Relaxed point defects in HfZn16 (Cmcm)

Each is one defect in a periodic cell, named by the atoms that it adds and removes. Nearby atoms may have rearranged, and its site needn't be the most stable one. Unless it was free, the lattice is the bulk crystal's, which may come from another functional.

One Hf vacancy (Hf5Zn96), relaxed in r2SCAN:
101
Lattice="0 -11.3884 0 0 0 -11.6721 11.3643 5.6942 0" pbc="T T T"
Zn 3.871 -5.724 -11.665
Zn 7.493 -0.03 -11.665
Zn 0 -11.365 -11.643
Zn 0 -4.367 -11.361
Zn 7.627 -4.376 -11.22
Zn 3.737 1.318 -11.22
Zn 1.269 -9.221 -10.904
Zn 2.494 -3.67 -10.917
Zn 10.096 -3.527 -10.904
Zn 8.871 2.025 -10.917
Zn 5.071 -3.549 -10.776
Zn 6.293 2.145 -10.776
Zn 6.035 -6.384 -10.09
Zn 1.451 -6.344 -10.074
Zn 9.18 -6.278 -10.067
Zn 5.329 -0.689 -10.09
Zn 2.185 -0.584 -10.067
Zn 9.913 -0.65 -10.074
Zn 3.717 -7.749 -10.04
Zn 7.647 -2.055 -10.04
Zn 0 -2.026 -10.042
Zn 2.378 -9.759 -8.754
Zn 0 -8.386 -8.754
Hf 3.795 -5.201 -8.754
Zn 6.442 -4.142 -8.754
Zn 8.987 -4.065 -8.754
Zn 1.25 -4.019 -8.754
Zn 3.635 -2.382 -8.754
Hf 7.569 0.493 -8.754
Zn 4.922 1.553 -8.754
Zn 10.115 1.675 -8.754
Zn 7.729 3.312 -8.754
Zn 3.717 -7.749 -7.468
Zn 7.647 -2.055 -7.468
Zn 0 -2.026 -7.467
Zn 6.035 -6.384 -7.418
Zn 1.451 -6.344 -7.434
Zn 9.18 -6.278 -7.441
Zn 5.329 -0.689 -7.418
Zn 2.185 -0.584 -7.441
Zn 9.913 -0.65 -7.434
Zn 5.071 -3.549 -6.733
Zn 6.293 2.145 -6.733
Zn 1.269 -9.221 -6.604
Zn 2.494 -3.67 -6.592
Zn 10.096 -3.527 -6.604
Zn 8.871 2.025 -6.592
Zn 7.627 -4.376 -6.288
Zn 3.737 1.318 -6.288
Zn 0 -4.367 -6.147
Zn 0 -11.365 -5.865
Zn 3.871 -5.724 -5.843
Zn 7.493 -0.03 -5.843
Zn 7.584 -7.114 -5.522
Zn 3.78 -1.42 -5.522
Zn 0 -7.02 -5.389
Zn 1.284 -2.087 -5.076
Zn 10.08 3.608 -5.076
Zn 5.075 -7.897 -5.021
Zn 2.53 -7.783 -5.013
Zn 6.289 -2.202 -5.021
Zn 8.834 -2.088 -5.013
Zn 6.171 -5.129 -4.277
Zn 9.082 -5.14 -4.289
Zn 2.282 0.554 -4.289
Zn 5.193 0.565 -4.277
Zn 0 -9.378 -4.217
Zn 1.591 -5.06 -4.25
Zn 3.919 -3.696 -4.224
Zn 9.773 0.635 -4.25
Zn 7.446 1.998 -4.224
Zn 3.731 -9.024 -2.918
Zn 6.364 -7.367 -2.918
Zn 1.245 -7.327 -2.918
Hf 3.854 -6.226 -2.918
Zn 0 -3.324 -2.918
Zn 7.633 -3.329 -2.918
Zn 2.521 -1.727 -2.918
Zn 5 -1.673 -2.918
Zn 10.119 -1.633 -2.918
Hf 0 -0.539 -2.918
Hf 7.511 -0.532 -2.918
Zn 8.843 3.968 -2.918
Zn 0 -9.378 -1.619
Zn 1.591 -5.06 -1.586
Zn 6.171 -5.129 -1.56
Zn 3.919 -3.696 -1.612
Zn 5.193 0.565 -1.56
Zn 9.773 0.635 -1.586
Zn 7.446 1.998 -1.612
Zn 9.082 -5.14 -1.547
Zn 2.282 0.554 -1.547
Zn 5.075 -7.897 -0.815
Zn 2.53 -7.783 -0.823
Zn 6.289 -2.202 -0.815
Zn 1.284 -2.087 -0.76
Zn 8.834 -2.088 -0.823
Zn 10.08 3.608 -0.76
Zn 0 -7.02 -0.447
Zn 7.584 -7.114 -0.314
Zn 3.78 -1.42 -0.314
